Relaxed surfaces of Zr3ZnO (Cmcm)

Miller indices refer to the conventional cell with roughly a = 3.4 Å, b = 11.3 Å, c = 8.9 Å. A slab's termination, or an adsorbate's site, needn't be the most stable one. Unless it was free, the lattice is the bulk crystal's, which may come from another functional.

A (130) slab (10 O, 10 Zn and 30 Zr atoms), relaxed in r2SCAN:
50
Lattice="7.5962 0 0 0 8.8478 0 0 0 26.3141" pbc="T T F"
Zn 2.066 6.636 7.501
Zr 4.807 6.636 7.914
Zr 7.464 4.842 7.979
Zr 7.464 8.43 7.979
O 5.3 0.01 8.077
O 5.3 4.414 8.077
Zn 0.874 2.212 8.382
Zr 3.124 0.47 8.481
Zr 3.124 3.953 8.481
Zr 5.694 2.212 8.651
Zn 7.44 6.636 10.076
Zr 2.634 6.636 10.211
Zr 5.272 4.855 10.406
Zr 5.272 8.417 10.406
O 3.018 0.027 10.649
O 3.018 4.397 10.649
Zr 0.779 0.462 10.8
Zr 0.779 3.962 10.8
Zr 3.505 2.212 11.042
Zn 6.235 2.212 11.338
Zn 5.11 6.636 12.572
Zr 0.322 6.636 12.805
Zr 2.947 4.822 12.866
Zr 2.947 8.45 12.866
O 0.741 0 13.157
O 0.741 4.424 13.157
Zr 6.13 0.398 13.448
Zr 6.13 4.026 13.448
Zr 1.16 2.212 13.509
Zn 3.967 2.212 13.742
Zn 2.842 6.636 14.976
Zr 5.573 6.636 15.272
Zr 0.702 4.886 15.514
Zr 0.702 8.386 15.514
O 6.059 4.451 15.665
O 6.059 8.821 15.665
Zr 3.806 0.431 15.908
Zr 3.806 3.993 15.908
Zr 6.444 2.212 16.103
Zn 1.637 2.212 16.238
Zr 3.384 6.636 17.663
Zr 5.954 4.894 17.833
Zr 5.954 8.377 17.833
Zn 0.607 6.636 17.933
O 3.777 4.434 18.237
O 3.777 8.838 18.237
Zr 1.614 0.418 18.335
Zr 1.614 4.006 18.335
Zr 4.271 2.212 18.4
Zn 7.011 2.212 18.813

A (023) slab (16 O, 16 Zn and 48 Zr atoms), relaxed in r2SCAN:
80
Lattice="3.4018 0 0 0 38.1185 0 0 0 25.4488" pbc="T T F"
O 0 36.311 7.843
Zn 0 13.653 8.181
Zn 1.701 32.494 8.166
Zr 0 18.147 8.464
Zr 0 23.494 8.599
Zr 1.701 37.162 8.587
Zr 1.701 4.583 8.686
Zr 0 27.386 8.687
O 1.701 28.879 8.713
Zr 1.701 8.492 8.753
O 0 9.991 8.77
Zr 0 30.375 9.034
Zr 1.701 11.476 9.082
Zr 1.701 20.787 9.084
Zr 0 34.553 9.062
Zr 0 1.936 9.193
Zr 1.701 15.713 9.181
Zn 0 6.512 9.539
Zn 1.701 25.411 9.47
O 0 21.89 10.131
O 1.701 2.974 10.263
Zn 1.701 18.45 10.707
Zn 0 37.659 10.875
Zr 0 13.537 10.996
Zr 1.701 28.437 11.006
Zr 1.701 32.478 10.96
Zr 0 9.542 11.065
Zr 1.701 22.984 11.185
Zr 0 4.084 11.282
O 0 34.013 11.282
O 1.701 15.029 11.368
Zr 1.701 35.514 11.633
Zr 1.701 6.855 11.725
Zr 0 25.747 11.659
Zr 0 16.478 11.767
Zr 0 20.385 11.844
Zr 1.701 1.456 11.94
Zn 0 30.438 11.933
Zn 1.701 11.53 12.023
O 1.701 26.891 12.691
O 0 7.997 12.758
Zn 0 23.358 13.425
Zn 1.701 4.45 13.515
Zr 0 33.431 13.509
Zr 1.701 14.502 13.604
Zr 1.701 18.41 13.681
Zr 0 28.033 13.723
Zr 1.701 9.141 13.79
Zr 0 37.493 13.816
O 0 19.859 14.08
O 1.701 0.875 14.167
Zr 1.701 30.804 14.167
Zr 0 11.904 14.263
Zr 0 6.451 14.442
Zr 1.701 25.346 14.384
Zr 0 2.41 14.489
Zr 1.701 21.351 14.453
Zn 1.701 35.347 14.574
Zn 0 16.437 14.741
O 0 31.914 15.186
O 1.701 12.998 15.318
Zn 1.701 28.376 15.91
Zn 0 9.477 15.979
Zr 0 19.175 16.268
Zr 1.701 32.952 16.256
Zr 1.701 0.335 16.387
Zr 1.701 4.513 16.415
Zr 0 14.101 16.364
Zr 0 23.412 16.367
O 0 6.009 16.735
O 1.701 24.897 16.679
Zr 0 26.396 16.696
Zr 1.701 7.502 16.761
Zr 1.701 11.394 16.85
Zr 0 30.305 16.763
Zr 0 35.844 16.862
Zr 1.701 16.741 16.985
Zn 0 2.394 17.283
Zn 1.701 21.235 17.268
O 1.701 36.695 17.605

A (132) slab (10 O, 10 Zn and 30 Zr atoms), relaxed in r2SCAN:
50
Lattice="7.5962 0 0 -3.0258 10.1825 0 0 0 25.2622" pbc="T T F"
Zn 3.296 1.705 7.623
Zr 0.532 1.738 7.834
Zr 4.347 8.727 7.965
O -0.012 3.906 8.199
Zr 5.374 3.379 8.4
Zr 2.182 4.318 8.377
O 2.301 8.962 8.424
Zn 4.43 6.071 8.658
Zr 0.104 9.197 8.733
Zr -0.464 5.914 9.077
Zr 5.755 0.538 9.619
Zn 0.94 0.273 9.996
Zr 2.267 7.416 9.957
Zr 3.037 2.094 10.408
O 0.024 7.666 10.428
O 5.273 2.623 10.477
Zr -0.075 3.129 10.468
Zr -2.224 7.877 10.84
Zn 2.092 4.81 11.061
Zr 4.876 4.76 11.156
Zr 0.443 9.421 11.842
Zn 3.227 9.328 11.999
Zr -0.066 6.198 12.216
O 3.026 1.349 12.631
Zr 5.26 1.829 12.558
O 5.311 6.441 12.631
Zr 0.791 0.87 12.704
Zr 3.092 6.683 13.047
Zn -0.201 3.553 13.264
Zr 2.583 3.461 13.42
Zr -1.85 8.121 14.107
Zn 0.934 8.072 14.201
Zr 5.249 5.004 14.423
O 0.779 0.076 14.786
O 3.002 5.216 14.834
Zr 3.101 9.753 14.794
Zr 3.014 0.604 14.854
Zn 5.111 2.426 15.266
Zr 0.758 5.465 15.305
Zr 0.297 2.161 15.643
Zr 3.49 6.968 16.185
Zr 2.922 3.684 16.529
Zn -1.404 6.811 16.604
O 0.725 3.919 16.839
Zr 0.844 8.564 16.886
Zr -2.348 9.502 16.862
O 3.038 8.976 17.063
Zr 6.275 4.154 17.297
Zr 5.52 0.96 17.428
Zn 2.755 0.994 17.639

A (112) slab (16 O, 16 Zn and 48 Zr atoms), relaxed in r2SCAN:
80
Lattice="11.1612 0 0 -2.0737 11.5727 0 0 0 25.4899" pbc="T T F"
O 5.594 0.327 7.784
O 11.1 0.055 7.89
Zn 1.734 3.233 8.166
Zn 0.641 8.795 8.184
Zr 4.137 1.695 8.32
Zr 3.072 7.539 8.33
Zr 7.292 0.881 8.771
Zr 10.479 1.796 8.799
Zr 6.259 6.662 8.834
Zr 9.325 7.556 8.772
Zr -0.365 11.314 8.923
Zr 0.574 5.628 9.04
Zr 7.759 10.344 8.95
Zr 8.686 4.548 9.051
Zn 5.274 9.182 9.322
Zr 2.801 10.487 9.274
Zn 6.211 3.401 9.387
Zr 3.756 4.79 9.466
O 3.48 0.641 10.117
O 9.132 0.608 10.148
O 8.041 6.384 10.183
O 2.448 6.475 10.159
Zr 2.104 2.325 10.802
Zn -0.334 3.723 10.827
Zn -1.35 9.474 10.752
Zr 1.093 8.132 10.854
Zr 4.276 7.345 11.221
Zr 5.283 1.509 11.264
Zr 8.368 2.438 11.319
Zr 7.341 8.222 11.338
Zr 5.669 11.004 11.53
Zr 10.843 0.325 11.593
Zr 6.664 5.218 11.568
Zr 9.812 6.181 11.554
Zr 1.747 5.389 12.003
Zn 3.189 9.789 12.05
Zr 0.737 11.148 11.983
Zn 4.188 3.954 12.108
O 1.442 1.241 12.728
O 7.027 1.241 12.742
O 5.964 7.059 12.748
O 0.388 7.059 12.762
Zn 8.803 4.346 13.382
Zn 7.728 10.084 13.44
Zr 0.082 2.911 13.487
Zr -0.981 8.725 13.507
Zr 3.178 2.119 13.935
Zr 6.327 3.082 13.922
Zr 2.147 7.975 13.897
Zr 5.248 8.868 13.96
Zr 5.65 0.078 14.152
Zr 4.622 5.862 14.171
Zr 7.708 6.791 14.226
Zr 8.715 0.954 14.268
Zr 0.737 0.167 14.636
Zn 2.163 4.577 14.663
Zr -0.274 5.975 14.688
Zn 1.106 10.399 14.738
O 10.543 1.825 15.331
O 4.95 1.916 15.306
O 3.859 7.692 15.342
O 9.511 7.659 15.373
Zr 9.235 3.51 16.024
Zn 6.78 4.899 16.103
Zr 8.116 9.385 16.216
Zn 5.644 10.691 16.168
Zr 1.256 2.672 16.45
Zr 4.305 3.752 16.439
Zr 3.158 9.529 16.539
Zr 0.121 8.559 16.567
Zr 3.665 0.744 16.718
Zr 6.731 1.638 16.656
Zr 2.512 6.504 16.691
Zr 5.699 7.419 16.718
Zr 9.919 0.761 17.16
Zr 8.854 6.605 17.17
Zn 0.096 5.067 17.324
Zn -0.885 11.077 17.306
O 1.891 8.245 17.6
O 7.396 7.973 17.706

A (131) slab (10 O, 10 Zn and 30 Zr atoms), relaxed in r2SCAN with the first 19 atoms held:
50
Lattice="7.5962 0 0 2.2852 9.1996 0 0 0 26.5078" pbc="T T F"
Zr 8.772 8.458 11.285
Zr 0.685 1.96 11.358
O 6.052 1.494 11.511
Zn 2.839 3.79 11.523
Zn 3.953 8.397 11.498
Zr 3.822 1.027 11.663
Zr 5.616 3.729 11.737
Zr 8.281 5.432 12.347
O 6.052 5.748 12.723
Zr 3.822 6.064 13.098
Zr 6.487 7.767 13.708
Zr 5.996 1.269 13.782
O 3.766 0.803 13.934
Zn 8.15 3.1 13.947
Zn 9.264 7.707 13.922
Zr 1.537 0.337 14.087
Zr 3.331 3.039 14.161
Zr 5.996 4.742 14.771
O 3.766 5.058 15.146
Zr 5.068 6.786 7.77
O 3.057 7.341 7.975
Zr 8.484 7.427 8.372
Zn 6.188 9.128 8.81
Zr 1.083 0.002 9.013
O 0.734 2.243 9.014
Zr 2.921 2.629 9.041
Zn 5.122 4.378 9.053
Zr 6.112 1.635 9.292
Zr 7.853 4.406 9.378
Zr 2.99 6.054 9.913
O 8.315 6.432 10.321
Zr 6.085 6.812 10.59
Zr 1.537 5.382 15.474
Zr 4.205 7.048 16.163
O 1.503 0.121 16.313
Zr 3.734 0.62 16.276
Zn 5.876 2.454 16.256
Zn 7.012 7.012 16.288
Zr 9.158 8.844 16.437
Zr 1.041 2.406 16.73
Zr 3.719 3.975 17.167
O 1.496 4.453 17.549
Zr 6.887 4.728 17.889
Zr 1.946 6.443 18.384
Zr 3.693 9.048 18.503
Zr 6.209 1.546 18.715
Zn 4.695 6.279 18.804
Zr 6.901 8.115 18.775
O 9.1 8.581 18.831
Zn 3.442 1.664 18.872

A (150) slab (12 O, 12 Zn and 36 Zr atoms), relaxed in r2SCAN with the first 24 atoms held:
60
Lattice="8.8478 0 0 0 10.1976 0 0 0 25.9779" pbc="T T F"
Zr 0.406 7.902 10.969
Zr 4.017 7.902 10.969
O 0 5.674 11.254
O 4.424 5.674 11.254
Zr 4.83 3.446 11.539
Zr 8.441 3.446 11.539
Zn 6.636 1.274 11.74
Zr 2.212 5.35 11.744
Zn 2.212 2.714 12.646
Zr 6.636 8.835 12.641
Zr 0.406 0.542 12.846
Zr 4.017 0.542 12.846
O 0 8.511 13.131
O 4.424 8.511 13.131
Zr 4.83 6.283 13.416
Zr 8.441 6.283 13.416
Zn 6.636 4.111 13.617
Zr 2.212 8.187 13.622
Zr 6.636 1.475 14.518
Zn 2.212 5.551 14.523
Zr 0.406 3.379 14.724
Zr 4.017 3.379 14.724
O 0 1.151 15.009
O 4.424 1.151 15.009
O 0.173 9.939 7.7
O 4.251 9.939 7.7
Zn 6.636 5.791 7.906
Zr 4.855 8.013 7.966
Zr 8.417 8.013 7.966
Zr 2.212 9.963 8.126
Zn 2.212 7.27 8.731
Zr 6.636 3.29 9.037
Zr 0.49 5.058 9.178
Zr 3.934 5.058 9.178
O 4.455 2.876 9.316
O 8.817 2.876 9.316
Zr 4.86 0.672 9.545
Zr 8.411 0.672 9.545
Zr 2.212 2.495 9.844
Zn 6.636 8.722 9.921
Zr 6.636 5.984 10.705
Zn 2.212 10.108 10.804
Zn 6.636 6.868 15.37
Zr 4.884 9.096 15.371
Zr 8.387 9.096 15.371
Zr 2.212 0.84 15.501
Zn 2.212 8.33 16.392
Zr 6.636 4.31 16.469
Zr 0.384 6.152 16.652
Zr 4.04 6.152 16.652
O 0.021 3.949 16.943
O 4.402 3.949 16.943
Zr 4.857 1.728 17.087
Zr 8.415 1.728 17.087
Zr 2.212 3.542 17.221
Zn 6.636 9.834 17.539
Zr 6.636 7.137 18.012
Zn 2.212 0.961 18.285
Zr 0.328 8.991 18.318
Zr 4.096 8.991 18.318

A (021) slab (12 O, 12 Zn and 36 Zr atoms), relaxed in r2SCAN:
60
Lattice="3.4018 0 0 0 20.9711 0 0 0 29.2444" pbc="T T F"
O 0 17.008 7.782
Zr 1.701 4.629 8.314
Zr 0 15.012 8.331
Zn 0 10.107 8.511
Zn 1.701 20.656 8.602
Zr 1.701 17.683 8.805
Zr 0 7.138 8.885
Zr 0 1.93 8.985
Zr 1.701 12.35 8.961
O 0 13.489 9.938
O 1.701 3.078 9.96
Zr 1.701 9.338 10.661
Zr 0 19.892 10.73
Zr 1.701 14.688 10.919
Zr 0 4.183 10.969
Zn 1.701 6.422 10.999
Zn 0 16.945 11.029
Zr 1.701 1.5 11.605
Zr 0 11.949 11.582
O 0 9.749 12.171
O 1.701 20.258 12.238
Zr 0 7.567 12.893
Zr 1.701 18.08 12.919
Zn 1.701 13.137 13.43
Zn 0 2.65 13.475
Zr 1.701 4.897 13.646
Zr 0 15.393 13.622
Zr 1.701 10.183 13.663
Zr 0 20.698 13.707
O 0 6.039 14.622
O 1.701 16.525 14.622
Zr 0 12.352 15.537
Zr 1.701 1.896 15.581
Zr 1.701 7.182 15.598
Zr 0 17.657 15.623
Zn 0 9.429 15.769
Zn 1.701 19.914 15.815
Zr 1.701 14.97 16.326
Zr 0 4.512 16.351
O 1.701 12.792 17.006
O 0 2.33 17.073
Zr 1.701 10.579 17.639
Zr 0 0.13 17.662
Zn 1.701 5.657 18.245
Zn 0 16.105 18.215
Zr 0 7.896 18.276
Zr 1.701 18.362 18.326
Zr 0 13.158 18.515
Zr 1.701 2.741 18.583
O 1.701 9.001 19.285
O 0 19.561 19.306
Zr 0 10.149 20.259
Zr 1.701 20.7 20.283
Zr 0 4.941 20.359
Zr 1.701 15.367 20.439
Zn 1.701 12.394 20.642
Zn 0 1.972 20.733
Zr 1.701 7.45 20.93
Zr 0 18.038 20.913
O 0 16.042 21.462

A (113) slab (20 O, 20 Zn and 60 Zr atoms), relaxed in r2SCAN:
100
Lattice="5.8785 0 0 0.0273 26.3602 0 0 0 25.9298" pbc="T T F"
O 5.841 26.148 7.881
Zr 1.407 9.366 8.104
Zr 2.669 6.508 8.201
Zr 4.259 22.503 8.215
Zr 5.52 19.653 8.26
Zn 4.527 8.621 8.415
Zn 1.51 21.729 8.516
Zn 3.154 2.151 8.578
Zn 0.186 15.257 8.59
Zr 0.964 24.485 8.62
Zr 3.958 11.325 8.698
Zr 1.057 12.49 8.681
Zr 4.033 25.662 8.745
O 0.964 5.439 8.775
O 3.822 18.58 8.834
Zr 5.025 4.302 9.093
Zr 1.998 17.458 9.14
Zr 0.549 1.289 9.187
Zr 3.409 14.419 9.32
O 2.024 10.766 9.741
O 4.943 23.941 9.832
Zr 0.376 7.137 10.031
Zr 3.259 20.27 10.129
Zr 1.945 4.144 10.213
Zr 4.831 17.294 10.265
O 0.036 2.948 10.698
Zn 3.733 6.265 10.742
O 2.906 16.143 10.737
Zr 2.942 8.957 10.752
Zr 0.081 10.193 10.788
Zn 5.158 12.877 10.802
Zn 0.726 19.431 10.799
Zr 5.817 22.119 10.841
Zn 2.157 26.059 10.783
Zr 3.007 23.371 10.896
Zr 4.037 1.758 11.164
Zr 1.034 14.986 11.259
Zr 2.56 12.153 11.42
Zr 5.535 25.275 11.532
O 1.017 8.377 11.864
O 3.901 21.532 11.943
Zr 5.374 4.569 12.222
Zr 2.38 17.746 12.298
Zr 0.928 1.729 12.442
Zr 3.837 14.902 12.437
Zn 2.744 3.888 12.866
Zr 1.937 6.584 12.886
O 4.894 0.556 12.965
Zr 4.992 7.743 12.961
Zn 4.168 10.448 12.974
O 1.969 13.736 12.965
Zn 5.648 17.025 12.956
Zr 4.824 19.729 12.969
Zr 2 20.889 13.044
Zn 1.193 23.585 13.064
Zr 0.1 12.571 13.493
Zr 3.009 25.744 13.488
Zr 1.557 9.727 13.631
Zr 4.442 22.903 13.708
O 0.037 5.94 13.987
O 2.92 19.096 14.065
Zr 4.281 2.198 14.398
Zr 1.377 15.319 14.51
Zr 2.903 12.486 14.67
Zr 5.779 25.715 14.766
Zr 0.93 4.102 15.034
Zn 1.78 1.414 15.147
Zr 3.999 5.354 15.089
Zn 3.211 8.042 15.13
Zn 4.658 14.596 15.128
Zr 3.856 17.279 15.142
O 1.032 11.33 15.192
Zr 0.995 18.516 15.178
Zn 0.204 21.207 15.187
O 3.901 24.525 15.232
Zr 4.985 10.179 15.664
Zr 1.992 23.329 15.717
Zr 0.679 7.203 15.801
Zr 3.561 20.336 15.899
O 4.873 3.532 16.098
O 1.913 16.707 16.189
Zr 0.529 13.054 16.61
Zr 3.389 26.183 16.743
Zr 1.939 10.014 16.79
Zr 4.791 23.171 16.836
O 0.115 8.893 17.096
Zr 5.783 1.81 17.184
Zr 2.881 14.983 17.249
Zr 5.857 16.147 17.232
O 2.974 22.033 17.155
Zr 2.973 2.988 17.309
Zn 3.751 12.216 17.34
Zn 2.428 5.744 17.413
Zn 0.783 25.322 17.352
Zn 5.289 18.851 17.515
Zr 5.557 4.969 17.715
Zr 4.296 7.82 17.67
Zr 1.268 20.964 17.728
Zr 2.53 18.107 17.826
O 3.975 1.325 18.048

A (131) slab (20 O, 20 Zn and 60 Zr atoms), relaxed in r2SCAN:
100
Lattice="9.4792 0 0 -3.6625 14.7442 0 0 0 27.118" pbc="T T F"
O 0.152 0.387 7.711
Zr -0.236 2.348 8.003
Zr -1.904 9.69 8.034
Zr 2.029 0.191 8.587
O 2.313 8.418 8.65
Zn -0.935 12.219 8.598
O 4.129 1.047 8.659
Zn 5.547 4.683 8.691
Zn 0.876 4.822 8.662
Zr 3.259 6.392 8.71
Zr 0.194 7.539 8.664
Zn 3.691 12.004 8.653
Zr 1.428 13.777 8.672
Zr 3.01 3.076 8.923
Zr 1.222 10.405 8.889
Zr 4.313 9.355 9.047
Zr 6.115 1.997 9.068
Zr 4.8 14.498 9.403
Zr 6.64 7.173 9.574
O 8.229 2.048 9.908
O 6.417 9.413 9.906
Zr 6.226 11.663 10.299
Zr 8.053 4.312 10.359
Zr 0.822 2.099 10.918
Zr -0.994 9.45 10.905
Zr 3.908 1.046 11.007
Zr 2.096 8.405 11.013
O 1.044 10.463 11.127
Zn -2.24 14.147 11.12
Zn 2.541 14.135 11.149
O 2.874 3.1 11.159
Zn 4.37 6.75 11.205
Zn -0.39 6.764 11.192
Zr 0.082 12.519 11.229
Zr 4.987 4.03 11.332
Zr 1.926 5.162 11.281
Zr 3.157 11.406 11.293
Zr 7.279 1.869 11.971
Zr 5.44 9.242 11.982
O 5.2 11.488 12.319
O 7.032 4.109 12.369
Zr 6.799 6.357 12.745
Zr 4.976 13.725 12.712
Zr -2.207 11.587 13.293
Zr 2.683 3.066 13.414
Zr -0.372 4.203 13.35
Zr 0.846 10.44 13.379
Zn 0.232 1.463 13.544
Zn -1.597 8.85 13.539
O -0.147 12.506 13.532
Zn 4.974 1.422 13.574
O 1.69 5.123 13.586
Zn 3.141 8.779 13.579
Zr 0.698 7.189 13.739
Zr -1.139 14.563 13.704
Zr 3.751 6.042 13.825
Zr 1.916 13.426 13.768
Zr 6.047 3.904 14.406
Zr 4.224 11.272 14.373
O 3.991 13.52 14.749
O 5.823 6.141 14.799
Zr 7.407 1.016 15.147
Zr 5.583 8.387 15.137
Zr 7.866 6.223 15.825
Zr -0.382 12.467 15.837
Zr 6.036 13.599 15.786
Zr 1.461 5.11 15.889
Zn 1.934 10.865 15.926
Zn 6.653 10.879 15.913
Zn 3.784 3.482 15.998
Zn 8.482 3.494 15.969
O 0.5 7.166 15.991
O -1.33 14.529 15.959
Zr 1.298 1.839 16.111
Zr -0.553 9.224 16.105
Zr 4.384 0.785 16.2
Zr 2.538 8.179 16.213
Zr 4.797 5.966 16.819
Zr 2.97 13.317 16.76
O 6.457 0.837 17.21
O 4.606 8.216 17.212
Zr 4.383 10.456 17.544
Zr 6.223 3.131 17.715
Zr 8.571 0.888 18.05
Zr 6.71 8.274 18.071
Zr 0.321 7.224 18.229
Zr -1.466 14.553 18.195
Zr 0.116 3.852 18.446
Zr -1.715 11.237 18.408
Zn 5.476 12.946 18.427
O 1.078 1.837 18.459
Zr 3.177 2.694 18.531
Zn 2.479 5.41 18.52
Zn 7.332 5.625 18.465
O -0.769 9.211 18.468
Zr 1.35 10.09 18.454
Zn 0.667 12.807 18.456
Zr 5.442 0.536 19.115
Zr 3.448 7.939 19.084
O 5.055 2.498 19.407

A (110) slab (8 O, 8 Zn and 24 Zr atoms), relaxed in r2SCAN:
40
Lattice="5.8785 0 0 0 8.8478 0 0 0 27.1763" pbc="T T F"
Zn 2.008 2.212 7.773
Zr 0.887 4.897 7.759
Zr 0.887 8.375 7.759
Zr 4.287 6.636 8.63
O 4.947 4.471 8.76
O 4.947 8.801 8.76
Zr 5.383 2.212 8.943
Zn 1.762 6.636 9.576
Zr 2.964 0.433 9.803
Zr 2.964 3.991 9.803
Zr 5.823 4.87 10.816
Zr 5.823 8.402 10.816
Zn 1.184 2.212 11.155
Zr 3.37 6.636 11.77
O 3.901 4.431 11.949
O 3.901 8.841 11.949
Zr 4.408 2.212 12.037
Zn 0.791 6.636 12.854
Zr 2.022 0.408 13.175
Zr 2.022 4.016 13.175
Zr 4.814 4.832 14.002
Zr 4.814 8.439 14.002
Zn 0.166 2.212 14.323
Zr 2.427 6.636 15.139
O 2.934 0.007 15.228
O 2.934 4.417 15.228
Zr 3.465 2.212 15.406
Zn 5.652 6.636 16.022
Zr 1.012 0.446 16.36
Zr 1.012 3.978 16.36
Zr 3.871 4.856 17.373
Zr 3.871 8.415 17.373
Zn 5.074 2.212 17.601
Zr 1.452 6.636 18.234
O 1.889 0.047 18.416
O 1.889 4.377 18.416
Zr 2.548 2.212 18.546
Zr 0.07 0.473 19.417
Zr 0.07 3.951 19.417
Zn 4.827 6.636 19.403
